Relaxed surfaces of Ba3ZnOs2O9 (P-3m1)

Miller indices refer to the conventional cell with roughly a = 5.8 Å, c = 7.1 Å. A slab's termination, or an adsorbate's site, needn't be the most stable one. Unless it was free, the lattice is the bulk crystal's, which may come from another functional.

A (01-12) slab with OH added as an adsorbate (9 Ba, 1 H, 28 O, 6 Os and 3 Zn atoms, net moment 1 μB), relaxed in r2SCAN with the first 27 atoms held:
47
Lattice="5.7123 0 0 0 12.121 0 0 0 24.3733" pbc="T T F"
O 1.844 1.754 6.673
O 1.322 11.082 7.018
Ba 0.004 6.749 7.23
Os 2.531 0.221 7.302
O 2.88 6.572 7.261
O 4.141 11.484 7.638
Ba 2.795 3.927 8.044
O 5.675 4.174 8.089
Zn 5.617 10.122 8.189
O 4.304 8.626 8.536
O 1.436 8.601 8.556
O 3.01 1.292 8.856
Ba 5.676 1.367 9.048
Os 2.863 7.394 8.964
O 1.439 6.042 9.503
O 4.318 6.077 9.544
Os 5.71 4.692 9.951
O 0.072 10.855 10.012
Ba 2.872 10.708 10.066
O 1.38 3.383 10.368
O 4.318 3.409 10.376
Zn 2.842 2.014 10.935
Ba 0.024 8.075 10.936
O 2.865 8.075 10.936
O 1.379 0.647 11.504
O 4.317 0.621 11.496
O 0.072 5.296 11.86
Ba 2.869 5.401 11.861
Os 0.008 11.463 11.923
O 4.315 10.077 12.339
O 1.434 10.095 12.37
Ba 0.003 2.7 12.79
Os 2.874 8.756 12.911
O 2.853 2.802 13.022
O 4.306 7.519 13.338
O 1.443 7.527 13.354
Zn 0.017 6.08 13.652
Ba 2.865 0.131 13.819
O 5.709 11.998 13.786
O 1.352 4.619 14.321
O 4.361 4.631 14.281
O 2.888 9.584 14.606
Ba 0.016 9.412 14.66
Os 2.866 3.772 14.81
O 2.889 2.19 15.617
O 2.878 4.665 16.55
H 2.916 3.982 17.23

A (01-12) slab with OH added as an adsorbate (9 Ba, 1 H, 28 O, 6 Os and 3 Zn atoms, net moment 1 μB), relaxed in r2SCAN with the first 27 atoms held:
47
Lattice="5.7123 0 0 0 12.121 0 0 0 24.3733" pbc="T T F"
O 1.844 1.754 6.673
O 1.322 11.082 7.018
Ba 0.004 6.749 7.23
Os 2.531 0.221 7.302
O 2.88 6.572 7.261
O 4.141 11.484 7.638
Ba 2.795 3.927 8.044
O 5.675 4.174 8.089
Zn 5.617 10.122 8.189
O 4.304 8.626 8.536
O 1.436 8.601 8.556
O 3.01 1.292 8.856
Ba 5.676 1.367 9.048
Os 2.863 7.394 8.964
O 1.439 6.042 9.503
O 4.318 6.077 9.544
Os 5.71 4.692 9.951
O 0.072 10.855 10.012
Ba 2.872 10.708 10.066
O 1.38 3.383 10.368
O 4.318 3.409 10.376
Zn 2.842 2.014 10.935
Ba 0.024 8.075 10.936
O 2.865 8.075 10.936
O 1.379 0.647 11.504
O 4.317 0.621 11.496
O 0.072 5.296 11.86
Ba 2.85 5.445 11.902
Os 0.028 11.461 11.922
O 4.339 10.084 12.341
O 1.468 10.105 12.355
Ba 0.005 2.711 12.857
Os 2.904 8.758 12.905
O 2.774 2.718 13.124
O 4.343 7.526 13.331
O 1.465 7.57 13.338
Zn 0.07 6.067 13.674
Ba 2.954 0.056 13.836
O 0.054 11.947 13.786
O 1.413 4.726 14.152
O 4.119 4.841 14.533
Ba 0.057 9.407 14.645
O 2.923 9.578 14.616
Os 2.845 3.614 14.786
O 4.316 2.217 15.158
H 4.834 2.404 15.949
O 1.922 2.919 16.055

A (01-12) slab with OH added as an adsorbate (9 Ba, 1 H, 28 O, 6 Os and 3 Zn atoms, net moment 1 μB), relaxed in r2SCAN with the first 27 atoms held:
47
Lattice="5.7123 0 0 0 12.121 0 0 0 24.3733" pbc="T T F"
O 1.844 1.754 6.673
O 1.322 11.082 7.018
Ba 0.004 6.749 7.23
Os 2.531 0.221 7.302
O 2.88 6.572 7.261
O 4.141 11.484 7.638
Ba 2.795 3.927 8.044
O 5.675 4.174 8.089
Zn 5.617 10.122 8.189
O 4.304 8.626 8.536
O 1.436 8.601 8.556
O 3.01 1.292 8.856
Ba 5.676 1.367 9.048
Os 2.863 7.394 8.964
O 1.439 6.042 9.503
O 4.318 6.077 9.544
Os 5.71 4.692 9.951
O 0.072 10.855 10.012
Ba 2.872 10.708 10.066
O 1.38 3.383 10.368
O 4.318 3.409 10.376
Zn 2.842 2.014 10.935
Ba 0.024 8.075 10.936
O 2.865 8.075 10.936
O 1.379 0.647 11.504
O 4.317 0.621 11.496
O 0.072 5.296 11.86
Ba 2.865 5.392 11.879
Os 0.007 11.465 11.922
O 4.312 10.083 12.341
O 1.435 10.1 12.373
Ba 0.012 2.711 12.792
Os 2.873 8.752 12.912
O 2.866 2.78 13.042
O 4.306 7.522 13.338
O 1.442 7.529 13.359
Zn 0.014 6.062 13.661
Ba 2.863 0.118 13.796
O 5.707 12.001 13.787
O 4.338 4.62 14.226
O 1.366 4.615 14.295
O 2.887 9.584 14.608
Ba 0.011 9.417 14.651
Os 2.878 3.733 14.847
O 2.833 2.207 15.664
O 2.893 4.877 16.404
H 1.994 5.216 16.521

A (01-12) slab with OH added as an adsorbate (9 Ba, 1 H, 28 O, 6 Os and 3 Zn atoms, net moment 1 μB), relaxed in r2SCAN with the first 27 atoms held:
47
Lattice="5.7123 0 0 0 12.121 0 0 0 24.3733" pbc="T T F"
O 1.844 1.754 6.673
O 1.322 11.082 7.018
Ba 0.004 6.749 7.23
Os 2.531 0.221 7.302
O 2.88 6.572 7.261
O 4.141 11.484 7.638
Ba 2.795 3.927 8.044
O 5.675 4.174 8.089
Zn 5.617 10.122 8.189
O 4.304 8.626 8.536
O 1.436 8.601 8.556
O 3.01 1.292 8.856
Ba 5.676 1.367 9.048
Os 2.863 7.394 8.964
O 1.439 6.042 9.503
O 4.318 6.077 9.544
Os 5.71 4.692 9.951
O 0.072 10.855 10.012
Ba 2.872 10.708 10.066
O 1.38 3.383 10.368
O 4.318 3.409 10.376
Zn 2.842 2.014 10.935
Ba 0.024 8.075 10.936
O 2.865 8.075 10.936
O 1.379 0.647 11.504
O 4.317 0.621 11.496
O 0.072 5.296 11.86
Ba 2.859 5.461 11.84
Os 0.004 11.444 11.945
O 1.423 10.108 12.376
O 4.31 10.101 12.351
Ba 0.021 2.607 12.752
Os 2.858 8.753 12.868
O 2.791 2.729 13.123
O 1.485 7.491 13.181
O 4.256 7.502 13.206
Zn 5.597 6.115 13.706
O 5.702 12.05 13.769
Ba 2.849 12.053 13.825
O 4.287 4.459 14.212
O 2.866 9.508 14.602
Os 2.911 3.5 14.848
Ba 0.022 9.128 14.808
O 0.119 6.645 15.509
O 2.545 1.972 15.605
H 0.795 6.104 15.934
O 2.265 4.631 15.956

A (01-12) slab (9 Ba, 27 O, 6 Os and 3 Zn atoms), relaxed in r2SCAN with the first 27 atoms held:
45
Lattice="5.7123 0 0 0 12.121 0 0 0 24.3733" pbc="T T F"
O 1.844 1.754 6.673
O 1.322 11.082 7.018
Ba 0.004 6.749 7.23
Os 2.531 0.221 7.302
O 2.88 6.572 7.261
O 4.141 11.484 7.638
Ba 2.795 3.927 8.044
O 5.675 4.174 8.089
Zn 5.617 10.122 8.189
O 4.304 8.626 8.536
O 1.436 8.601 8.556
O 3.01 1.292 8.856
Ba 5.676 1.367 9.048
Os 2.863 7.394 8.964
O 1.439 6.042 9.503
O 4.318 6.077 9.544
Os 5.71 4.692 9.951
O 0.072 10.855 10.012
Ba 2.872 10.708 10.066
O 1.38 3.383 10.368
O 4.318 3.409 10.376
Zn 2.842 2.014 10.935
Ba 0.024 8.075 10.936
O 2.865 8.075 10.936
O 1.379 0.647 11.504
O 4.317 0.621 11.496
O 0.072 5.296 11.86
Ba 2.874 5.444 11.806
Os 5.71 11.459 11.921
O 4.317 10.075 12.33
O 1.438 10.107 12.369
Ba 5.676 2.665 12.825
Os 2.863 8.756 12.908
O 3.012 2.734 13.017
O 1.437 7.548 13.315
O 4.305 7.525 13.336
Zn 5.622 6.033 13.684
Ba 2.797 0.102 13.827
O 5.675 11.976 13.782
O 4.14 4.666 14.231
Os 2.53 3.81 14.57
Ba 0.005 9.402 14.643
O 2.881 9.576 14.611
O 1.316 5.065 14.854
O 1.849 2.274 15.199

A (01-12) slab (9 Ba, 27 O, 6 Os and 3 Zn atoms), relaxed in HSE06+D4 with the first 27 atoms held:
45
Lattice="5.7123 0 0 0 12.121 0 0 0 24.3733" pbc="T T F"
O 1.844 1.754 6.673
O 1.322 11.082 7.018
Ba 0.004 6.749 7.23
Os 2.531 0.221 7.302
O 2.88 6.572 7.261
O 4.141 11.484 7.638
Ba 2.795 3.927 8.044
O 5.675 4.174 8.089
Zn 5.617 10.122 8.189
O 4.304 8.626 8.536
O 1.436 8.601 8.556
O 3.01 1.292 8.856
Ba 5.676 1.367 9.048
Os 2.863 7.394 8.964
O 1.439 6.042 9.503
O 4.318 6.077 9.544
Os 5.71 4.692 9.951
O 0.072 10.855 10.012
Ba 2.872 10.708 10.066
O 1.38 3.383 10.368
O 4.318 3.409 10.376
Zn 2.842 2.014 10.935
Ba 0.024 8.075 10.936
O 2.865 8.075 10.936
O 1.379 0.647 11.504
O 4.317 0.621 11.496
O 0.072 5.296 11.86
Ba 2.87 5.451 11.789
Os 5.71 11.467 11.901
O 1.437 10.114 12.337
O 4.323 10.077 12.293
Ba 5.663 2.672 12.792
Os 2.862 8.765 12.889
O 3.013 2.742 12.998
O 4.297 7.547 13.312
O 1.44 7.575 13.292
Zn 5.607 6.038 13.67
O 5.677 11.968 13.747
Ba 2.793 0.11 13.79
O 4.127 4.659 14.206
Os 2.534 3.801 14.542
Ba 0.002 9.416 14.589
O 2.881 9.596 14.566
O 1.325 5.049 14.807
O 1.876 2.275 15.179

A (01-12) slab with OH added as an adsorbate (9 Ba, 1 H, 28 O, 6 Os and 3 Zn atoms, net moment 1 μB), relaxed in HSE06+D4 with the first 27 atoms held:
47
Lattice="5.7123 0 0 0 12.121 0 0 0 24.3733" pbc="T T F"
O 1.844 1.754 6.673
O 1.322 11.082 7.018
Ba 0.004 6.749 7.23
Os 2.531 0.221 7.302
O 2.88 6.572 7.261
O 4.141 11.484 7.638
Ba 2.795 3.927 8.044
O 5.675 4.174 8.089
Zn 5.617 10.122 8.189
O 4.304 8.626 8.536
O 1.436 8.601 8.556
O 3.01 1.292 8.856
Ba 5.676 1.367 9.048
Os 2.863 7.394 8.964
O 1.439 6.042 9.503
O 4.318 6.077 9.544
Os 5.71 4.692 9.951
O 0.072 10.855 10.012
Ba 2.872 10.708 10.066
O 1.38 3.383 10.368
O 4.318 3.409 10.376
Zn 2.842 2.014 10.935
Ba 0.024 8.075 10.936
O 2.865 8.075 10.936
O 1.379 0.647 11.504
O 4.317 0.621 11.496
O 0.072 5.296 11.86
Ba 2.866 5.405 11.839
Os 0.008 11.471 11.902
O 1.431 10.098 12.337
O 4.317 10.079 12.303
Ba 0.003 2.71 12.757
Os 2.873 8.761 12.891
O 2.851 2.808 13.002
O 1.448 7.549 13.331
O 4.299 7.541 13.315
Zn 0.014 6.09 13.638
Ba 2.865 0.137 13.782
O 5.707 11.984 13.75
O 4.351 4.617 14.248
O 1.358 4.603 14.294
Ba 0.014 9.427 14.606
O 2.889 9.602 14.56
Os 2.865 3.769 14.772
O 2.887 2.199 15.572
O 2.883 4.672 16.495
H 2.917 4.011 17.191

A (01-12) slab with OH added as an adsorbate (9 Ba, 1 H, 28 O, 6 Os and 3 Zn atoms, net moment 1 μB), relaxed in HSE06+D4 with the first 27 atoms held:
47
Lattice="5.7123 0 0 0 12.121 0 0 0 24.3733" pbc="T T F"
O 1.844 1.754 6.673
O 1.322 11.082 7.018
Ba 0.004 6.749 7.23
Os 2.531 0.221 7.302
O 2.88 6.572 7.261
O 4.141 11.484 7.638
Ba 2.795 3.927 8.044
O 5.675 4.174 8.089
Zn 5.617 10.122 8.189
O 4.304 8.626 8.536
O 1.436 8.601 8.556
O 3.01 1.292 8.856
Ba 5.676 1.367 9.048
Os 2.863 7.394 8.964
O 1.439 6.042 9.503
O 4.318 6.077 9.544
Os 5.71 4.692 9.951
O 0.072 10.855 10.012
Ba 2.872 10.708 10.066
O 1.38 3.383 10.368
O 4.318 3.409 10.376
Zn 2.842 2.014 10.935
Ba 0.024 8.075 10.936
O 2.865 8.075 10.936
O 1.379 0.647 11.504
O 4.317 0.621 11.496
O 0.072 5.296 11.86
Ba 2.844 5.453 11.887
Os 0.029 11.47 11.9
O 1.467 10.108 12.323
O 4.34 10.088 12.305
Ba 0.009 2.726 12.822
Os 2.905 8.766 12.885
O 2.751 2.719 13.109
O 1.473 7.592 13.314
O 4.339 7.55 13.306
Zn 0.079 6.076 13.66
Ba 2.959 0.06 13.794
O 0.048 11.933 13.752
O 1.427 4.726 14.128
O 4.102 4.828 14.49
Ba 0.057 9.422 14.592
O 2.925 9.597 14.569
Os 2.844 3.612 14.757
O 4.323 2.237 15.112
H 4.861 2.424 15.885
O 1.937 2.916 16.012

A (01-12) slab with CO added as an adsorbate (9 Ba, 1 C, 28 O, 6 Os and 3 Zn atoms), relaxed in r2SCAN with the first 27 atoms held:
47
Lattice="5.7123 0 0 0 12.121 0 0 0 24.3733" pbc="T T F"
O 1.844 1.754 6.673
O 1.322 11.082 7.018
Ba 0.004 6.749 7.23
Os 2.531 0.221 7.302
O 2.88 6.572 7.261
O 4.141 11.484 7.638
Ba 2.795 3.927 8.044
O 5.675 4.174 8.089
Zn 5.617 10.122 8.189
O 4.304 8.626 8.536
O 1.436 8.601 8.556
O 3.01 1.292 8.856
Ba 5.676 1.367 9.048
Os 2.863 7.394 8.964
O 1.439 6.042 9.503
O 4.318 6.077 9.544
Os 5.71 4.692 9.951
O 0.072 10.855 10.012
Ba 2.872 10.708 10.066
O 1.38 3.383 10.368
O 4.318 3.409 10.376
Zn 2.842 2.014 10.935
Ba 0.024 8.075 10.936
O 2.865 8.075 10.936
O 1.379 0.647 11.504
O 4.317 0.621 11.496
O 0.072 5.296 11.86
Ba 2.868 5.376 11.888
Os 0.008 11.466 11.921
O 4.312 10.081 12.339
O 1.434 10.098 12.369
Ba 0.004 2.709 12.793
Os 2.873 8.753 12.911
O 2.855 2.782 13.055
O 4.306 7.527 13.346
O 1.44 7.533 13.362
Zn 0.016 6.074 13.653
Ba 2.865 0.124 13.798
O 5.71 11.999 13.785
O 4.345 4.647 14.219
O 1.381 4.639 14.264
Ba 0.014 9.429 14.648
O 2.886 9.581 14.608
Os 2.872 3.752 14.872
O 2.907 2.154 15.646
C 2.89 4.643 16.545
O 2.906 5.217 17.542

A (01-12) slab with CO added as an adsorbate (9 Ba, 1 C, 28 O, 6 Os and 3 Zn atoms), relaxed in r2SCAN with the first 27 atoms held:
47
Lattice="5.7123 0 0 0 12.121 0 0 0 24.3733" pbc="T T F"
O 1.844 1.754 6.673
O 1.322 11.082 7.018
Ba 0.004 6.749 7.23
Os 2.531 0.221 7.302
O 2.88 6.572 7.261
O 4.141 11.484 7.638
Ba 2.795 3.927 8.044
O 5.675 4.174 8.089
Zn 5.617 10.122 8.189
O 4.304 8.626 8.536
O 1.436 8.601 8.556
O 3.01 1.292 8.856
Ba 5.676 1.367 9.048
Os 2.863 7.394 8.964
O 1.439 6.042 9.503
O 4.318 6.077 9.544
Os 5.71 4.692 9.951
O 0.072 10.855 10.012
Ba 2.872 10.708 10.066
O 1.38 3.383 10.368
O 4.318 3.409 10.376
Zn 2.842 2.014 10.935
Ba 0.024 8.075 10.936
O 2.865 8.075 10.936
O 1.379 0.647 11.504
O 4.317 0.621 11.496
O 0.072 5.296 11.86
Os 0.005 11.464 11.92
Ba 2.919 5.421 11.958
O 4.295 10.108 12.324
O 1.416 10.105 12.379
Ba 5.673 2.694 12.776
Os 2.893 8.766 12.892
O 3.009 2.722 13.074
O 4.335 7.592 13.274
O 1.465 7.544 13.36
Zn 0.19 6.096 13.675
O 5.695 11.996 13.78
Ba 2.848 12.106 13.812
O 1.474 4.628 14.293
O 4.383 5.104 14.407
O 2.906 9.569 14.609
Ba 0.016 9.409 14.674
Os 2.565 3.272 14.87
C 4.263 4.22 15.36
O 2.269 1.865 15.839
O 4.988 4.004 16.309

A (01-12) slab with CO added as an adsorbate (9 Ba, 1 C, 28 O, 6 Os and 3 Zn atoms, net moment 2 μB), relaxed in HSE06+D4 with the first 27 atoms held:
47
Lattice="5.7123 0 0 0 12.121 0 0 0 24.3733" pbc="T T F"
O 1.844 1.754 6.673
O 1.322 11.082 7.018
Ba 0.004 6.749 7.23
Os 2.531 0.221 7.302
O 2.88 6.572 7.261
O 4.141 11.484 7.638
Ba 2.795 3.927 8.044
O 5.675 4.174 8.089
Zn 5.617 10.122 8.189
O 4.304 8.626 8.536
O 1.436 8.601 8.556
O 3.01 1.292 8.856
Ba 5.676 1.367 9.048
Os 2.863 7.394 8.964
O 1.439 6.042 9.503
O 4.318 6.077 9.544
Os 5.71 4.692 9.951
O 0.072 10.855 10.012
Ba 2.872 10.708 10.066
O 1.38 3.383 10.368
O 4.318 3.409 10.376
Zn 2.842 2.014 10.935
Ba 0.024 8.075 10.936
O 2.865 8.075 10.936
O 1.379 0.647 11.504
O 4.317 0.621 11.496
O 0.072 5.296 11.86
Ba 2.865 5.379 11.867
Os 0.008 11.475 11.898
O 1.432 10.101 12.338
O 4.315 10.083 12.305
Ba 0.004 2.723 12.759
Os 2.873 8.758 12.892
O 2.852 2.783 13.041
O 4.298 7.547 13.326
O 1.447 7.554 13.341
Zn 0.013 6.078 13.637
Ba 2.866 0.124 13.757
O 5.708 11.986 13.751
O 1.385 4.621 14.243
O 4.338 4.629 14.195
Ba 0.014 9.443 14.591
O 2.887 9.596 14.566
Os 2.871 3.738 14.83
O 2.906 2.167 15.624
C 2.886 4.651 16.508
O 2.894 5.222 17.495
